Relaxed point defects in ScTlHf2N2 (P63/mmc)

Each is one defect in a periodic cell, named by the atoms that it adds and removes. Nearby atoms may have rearranged, and its site needn't be the most stable one. Unless it was free, the lattice is the bulk crystal's, which may come from another functional.

One N vacancy (Hf36N35Sc18Tl18), relaxed in LDA:
107
Lattice="-9.6591 0 0 4.8295 -8.365 0 0 0 19.3045" pbc="T T T"
Sc -3.22 -5.577 0.001
Sc 0 -5.577 0.003
Sc 3.22 -5.577 0.001
Sc -4.83 -2.789 0.001
Sc -1.61 -2.788 0.003
Sc 1.61 -2.788 0.003
Sc -6.44 0 0.001
Sc -3.22 0 0.001
Sc 0 0 0.001
N -3.22 -7.435 1.311
N 0 -7.434 1.31
N 3.22 -7.435 1.311
N -4.83 -4.648 1.311
N -1.61 -4.647 1.313
N 1.61 -4.647 1.313
N -6.441 -1.86 1.31
N -3.218 -1.86 1.31
N 0 -1.858 1.313
Hf -4.83 -6.506 2.405
Hf -1.61 -6.507 2.406
Hf 1.61 -6.507 2.406
Hf -6.439 -3.717 2.406
Hf -3.22 -3.717 2.406
Hf 0 -3.718 2.405
Hf -8.048 -0.929 2.406
Hf -4.83 -0.929 2.403
Hf -1.611 -0.929 2.406
Tl -4.83 -8.361 4.82
Tl -6.436 -5.579 4.82
Tl -3.223 -5.579 4.82
Tl 0 -5.575 4.818
Tl -4.83 -2.784 4.813
Tl -1.609 -2.789 4.818
Tl 1.609 -2.789 4.818
Tl -6.435 -0.002 4.813
Tl -3.224 -0.002 4.813
Hf -1.605 -6.518 7.221
Hf 1.605 -6.518 7.221
Hf -6.432 -3.708 7.221
Hf -3.227 -3.708 7.221
Hf 0 -3.718 7.234
Hf -8.037 -0.928 7.221
Hf -4.83 -0.929 7.248
Hf -1.622 -0.928 7.221
Hf -4.83 -6.506 7.252
N 0 -7.433 8.336
N -1.611 -4.648 8.34
N 1.611 -4.648 8.34
N -6.441 -1.86 8.336
N -3.218 -1.86 8.336
N 0 -1.857 8.34
N -3.227 -7.431 8.355
N 3.227 -7.431 8.355
N -4.83 -4.655 8.355
Sc 0 -5.581 9.647
Sc -3.164 -5.545 9.61
Sc 3.164 -5.545 9.61
Sc -8.045 -2.786 9.647
Sc -1.614 -2.786 9.647
Sc 0 -0.064 9.61
Sc -1.622 -8.358 9.651
Sc 1.622 -8.358 9.651
Sc -4.83 -2.802 9.651
N -1.597 -6.5 10.966
N 1.597 -6.5 10.966
N -6.451 -3.71 10.966
N -3.208 -3.71 10.966
N 0 -3.718 10.986
N -8.048 -0.943 10.966
N -4.83 -0.929 10.969
N -1.611 -0.943 10.966
Hf -3.203 -7.445 12.099
Hf 0 -7.449 12.067
Hf 3.203 -7.445 12.099
Hf -1.635 -4.661 12.058
Hf 1.635 -4.661 12.058
Hf -4.83 -4.628 12.099
Hf -6.428 -1.852 12.067
Hf -3.231 -1.852 12.067
Hf 0 -1.83 12.058
Tl -1.615 -8.362 14.485
Tl 1.615 -8.362 14.485
Tl -3.215 -5.574 14.495
Tl 0 -5.572 14.482
Tl 3.215 -5.574 14.495
Tl -4.83 -2.794 14.485
Tl -1.606 -2.791 14.482
Tl 1.606 -2.791 14.482
Tl 0 -0.005 14.495
Hf -3.22 -7.435 16.898
Hf 0 -7.432 16.898
Hf 3.22 -7.435 16.898
Hf -4.83 -4.648 16.898
Hf -1.608 -4.646 16.905
Hf 1.608 -4.646 16.905
Hf -6.443 -1.861 16.898
Hf -3.216 -1.861 16.898
Hf 0 -1.861 16.905
N -4.83 -6.506 17.991
N -1.609 -6.507 17.993
N 1.609 -6.507 17.993
N -6.439 -3.717 17.993
N -3.22 -3.717 17.993
N 0 -3.718 17.998
N -8.048 -0.929 17.993
N -4.83 -0.929 17.985
N -1.611 -0.929 17.993
